Relaxed surfaces of RhGa4N5 (P-4m2)

Miller indices refer to the conventional cell with roughly a = 3.2 Å, c = 22.7 Å. A slab's termination, or an adsorbate's site, needn't be the most stable one. Unless it was free, the lattice is the bulk crystal's, which may come from another functional.

A (001) slab (16 Ga, 20 N and 4 Rh atoms), relaxed in r2SCAN with the first 26 atoms held:
40
Lattice="4.5495 0 0 0 4.5495 0 0 0 36.6631" pbc="T T F"
N 0 0 11.671
N 2.275 2.275 11.671
Ga 1.137 1.137 12.779
Ga 3.412 3.412 12.779
N 2.275 0 13.89
N 0 2.275 13.89
Ga 3.412 1.137 15
Ga 1.137 3.412 15
N 0 0 16.111
N 2.275 2.275 16.111
Ga 1.137 1.137 17.221
Ga 3.412 3.412 17.221
N 2.275 0 18.332
N 0 2.275 18.332
Ga 3.412 1.137 19.442
Ga 1.137 3.412 19.442
N 0 0 20.552
N 2.275 2.275 20.552
Ga 1.137 1.137 21.663
Ga 3.412 3.412 21.663
N 2.275 0 22.773
N 0 2.275 22.773
Ga 3.412 1.137 23.884
Ga 1.137 3.412 23.884
N 0 0 24.992
N 2.275 2.275 24.992
N 0 0 7.409
Rh 1.087 1.087 8.278
Rh 3.463 3.463 8.278
N 2.275 0 9.475
N 0 2.275 9.475
Ga 3.412 1.138 10.559
Ga 1.138 3.412 10.559
Ga 1.137 1.137 26.104
Ga 3.413 3.413 26.104
N 2.275 0 27.188
N 0 2.275 27.188
Rh 3.361 1.188 28.385
Rh 1.188 3.361 28.385
N 2.275 2.275 29.254

A (001) slab (16 Ga, 20 N and 4 Rh atoms), relaxed in r2SCAN with the first 24 atoms held:
40
Lattice="3.217 0 0 0 6.434 0 0 0 35.6673" pbc="T T F"
N 0 0 11.671
N 0 3.217 11.671
Ga 1.608 0 12.779
Ga 1.608 3.217 12.779
N 1.608 1.608 13.89
N 1.608 4.825 13.89
Ga 0 1.608 15
Ga 0 4.825 15
N 0 0 16.111
N 0 3.217 16.111
Ga 1.608 0 17.221
Ga 1.608 3.217 17.221
N 1.608 1.608 18.332
N 1.608 4.825 18.332
Ga 0 1.608 19.442
Ga 0 4.825 19.442
N 0 0 20.552
N 0 3.217 20.552
Ga 1.608 0 21.663
Ga 1.608 3.217 21.663
N 1.608 1.608 22.773
N 1.608 4.825 22.773
Ga 0 1.608 23.884
Ga 0 4.825 23.884
N 0 0 7.405
N 0 3.217 7.405
Rh 1.608 0 8.21
Rh 1.608 3.217 8.209
N 1.608 1.609 9.486
N 1.608 4.825 9.486
Ga 0 1.608 10.561
Ga 0 4.825 10.561
N 0 0 24.954
N 0 3.217 25.038
Ga 1.608 0 26.06
Ga 1.608 3.217 26.176
N 1.608 1.561 27.225
N 1.608 4.873 27.225
Rh 0 1.232 28.272
Rh 0 5.202 28.272

A (100) slab (32 Ga, 40 N and 8 Rh atoms), relaxed in r2SCAN with the first 40 atoms held:
80
Lattice="3.217 0 0 0 22.3231 0 0 0 25.5995" pbc="T T F"
N 0 0 10.387
Rh 1.608 0.996 10.387
N 0 4.501 10.387
Ga 1.608 5.609 10.387
N 0 8.941 10.387
Ga 1.608 10.051 10.387
N 0 13.382 10.387
Ga 1.608 14.493 10.387
N 0 17.822 10.387
Ga 1.608 18.934 10.387
N 1.608 2.306 11.995
Ga 0 3.389 11.995
N 1.608 6.72 11.995
Ga 0 7.83 11.995
N 1.608 11.162 11.995
Ga 0 12.272 11.995
N 1.608 15.603 11.995
Ga 0 16.714 11.995
N 1.608 20.017 11.995
Rh 0 21.327 11.995
N 0 0 13.604
Rh 1.608 0.996 13.604
N 0 4.501 13.604
Ga 1.608 5.609 13.604
N 0 8.941 13.604
Ga 1.608 10.051 13.604
N 0 13.382 13.604
Ga 1.608 14.493 13.604
N 0 17.822 13.604
Ga 1.608 18.934 13.604
N 1.608 2.306 15.212
Ga 0 3.389 15.212
N 1.608 6.72 15.212
Ga 0 7.83 15.212
N 1.608 11.162 15.212
Ga 0 12.272 15.212
N 1.608 15.603 15.212
Ga 0 16.714 15.212
N 1.608 20.017 15.212
Rh 0 21.327 15.212
N 0 0.006 7.032
N 0 4.544 7.181
N 0 8.962 7.175
N 0 13.404 7.174
N 0 17.82 7.164
Ga 1.608 5.41 7.39
Ga 1.608 9.837 7.387
Ga 1.608 14.277 7.386
Ga 1.608 18.692 7.381
Rh 1.608 0.808 7.464
Ga 0 3.398 8.738
Ga 0 12.264 8.749
Rh 0 21.314 8.736
N 1.608 2.329 8.815
N 1.608 6.751 8.783
Ga 0 7.826 8.751
N 1.608 11.185 8.773
N 1.608 15.624 8.775
Ga 0 16.7 8.756
N 1.608 20.025 8.766
Rh 1.608 0.895 16.728
N 0 4.484 16.823
N 0 8.964 16.824
N 0 13.405 16.824
N 0 17.846 16.816
Ga 1.608 5.576 16.859
Ga 1.608 10.044 16.853
Ga 1.608 14.485 16.851
Ga 1.608 18.937 16.856
N 0 22.102 17.02
Ga 0 3.028 18.113
Ga 0 7.607 18.201
Ga 0 12.059 18.212
Ga 0 16.501 18.201
N 1.608 2.181 18.393
N 1.608 6.733 18.411
N 1.608 11.184 18.425
N 1.608 15.625 18.423
N 1.608 19.982 18.469
Rh 0 21.039 18.502

A (1 1 10) slab (56 Ga, 70 N and 14 Rh atoms), relaxed in r2SCAN with the first 60 atoms held:
140
Lattice="4.5495 0 0 0 31.8712 0 0 0 24.0715" pbc="T T F"
Ga 1.137 9.475 10.447
N 2.275 11.065 10.442
Ga 1.137 12.654 10.438
N 2.275 14.244 10.434
Ga 1.137 15.833 10.43
N 2.275 17.423 10.426
Ga 1.137 19.013 10.422
N 2.275 20.601 10.417
Ga 1.137 22.191 10.413
N 2.275 23.762 10.39
N 2.275 27 10.442
Rh 1.137 28.51 10.357
N 2.275 1.529 10.468
Ga 1.137 3.117 10.463
N 2.275 4.707 10.459
Ga 1.137 6.296 10.455
N 2.275 7.886 10.451
Rh 1.137 25.491 10.528
N 2.275 30.239 10.495
Ga 1.137 31.81 10.471
Rh 3.412 26.886 11.95
Ga 3.412 4.673 12.048
N 0 6.262 12.044
Ga 3.412 7.852 12.04
N 0 9.441 12.036
Ga 3.412 11.031 12.032
N 0 12.62 12.028
Ga 3.412 14.21 12.023
N 0 15.799 12.019
Ga 3.412 17.389 12.016
N 0 18.977 12.01
Ga 3.412 20.568 12.007
N 0 22.138 11.983
N 0 25.377 12.036
Ga 3.412 1.493 12.056
N 0 3.083 12.052
Rh 3.412 23.868 12.122
N 0 28.616 12.088
Ga 3.412 30.186 12.065
N 0 31.776 12.061
Rh 1.137 25.263 13.543
N 2.275 1.46 13.646
Ga 1.137 3.049 13.641
N 2.275 4.639 13.637
Ga 1.137 6.228 13.633
N 2.275 7.818 13.629
Ga 1.137 9.407 13.625
N 2.275 10.997 13.621
Ga 1.137 12.586 13.617
N 2.275 14.176 13.612
Ga 1.137 15.766 13.609
N 2.275 17.354 13.603
Ga 1.137 18.944 13.6
N 2.275 20.514 13.576
N 2.275 23.753 13.629
Ga 1.137 31.741 13.649
Rh 1.137 22.244 13.715
N 2.275 26.992 13.682
Ga 1.137 28.562 13.658
N 2.275 30.153 13.655
N 2.206 30.291 6.916
N 2.248 17.441 7.246
N 2.252 20.633 7.238
N 2.128 1.51 7.33
N 2.24 4.707 7.27
N 2.248 7.889 7.269
N 2.248 11.071 7.261
N 2.248 14.255 7.254
N 2.263 23.835 7.254
N 2.217 27.08 7.297
Rh 1.17 31.702 7.407
Ga 1.287 3.143 7.48
Ga 1.343 6.302 7.49
Ga 1.348 9.481 7.485
Ga 1.349 12.663 7.477
Ga 1.35 15.848 7.468
Ga 1.353 19.036 7.458
Ga 1.366 22.231 7.46
Ga 1.376 25.419 7.542
Rh 1.312 28.735 7.518
Rh 3.268 30.289 8.57
Ga 3.348 1.54 8.826
Ga 3.402 4.709 8.826
Ga 3.414 7.888 8.818
N 4.526 9.479 8.844
Ga 3.415 11.069 8.81
N 4.526 12.66 8.836
Ga 3.415 14.252 8.802
N 4.526 15.844 8.826
Ga 3.416 17.436 8.794
N 4.528 19.03 8.815
Ga 3.42 20.622 8.786
N 4.534 22.218 8.809
Ga 3.44 23.819 8.794
N 4.498 25.441 8.806
N 4.502 28.9 8.827
N 4.503 3.12 8.866
N 4.523 6.297 8.851
Rh 3.402 27.237 8.899
N 4.501 31.855 8.949
N 4.501 18.899 15.123
N 4.526 3.039 15.245
N 4.526 6.222 15.236
N 4.526 9.404 15.227
N 4.523 12.585 15.22
Ga 3.402 14.173 15.245
N 4.503 15.762 15.206
Ga 3.348 17.343 15.246
N 4.502 21.854 15.245
Rh 3.402 23.517 15.172
Ga 3.416 1.447 15.277
Ga 3.415 4.631 15.27
Ga 3.415 7.813 15.262
Ga 3.414 10.994 15.253
N 4.498 25.313 15.266
Ga 3.44 26.934 15.278
N 4.534 28.536 15.263
Ga 3.42 30.132 15.286
N 4.528 31.724 15.257
Rh 3.268 20.465 15.502
Ga 1.376 25.335 16.53
Ga 1.35 3.035 16.603
Ga 1.349 6.22 16.595
Ga 1.348 9.402 16.587
Ga 1.343 12.58 16.582
Ga 1.287 15.74 16.591
Rh 1.312 22.019 16.553
Ga 1.366 28.523 16.611
Ga 1.353 31.717 16.613
N 2.128 17.372 16.741
Rh 1.17 19.051 16.664
N 2.248 1.441 16.826
N 2.248 4.628 16.818
N 2.248 7.812 16.81
N 2.248 10.993 16.803
N 2.24 14.175 16.801
N 2.217 23.674 16.775
N 2.263 26.919 16.818
N 2.252 30.121 16.834
N 2.206 20.462 17.155
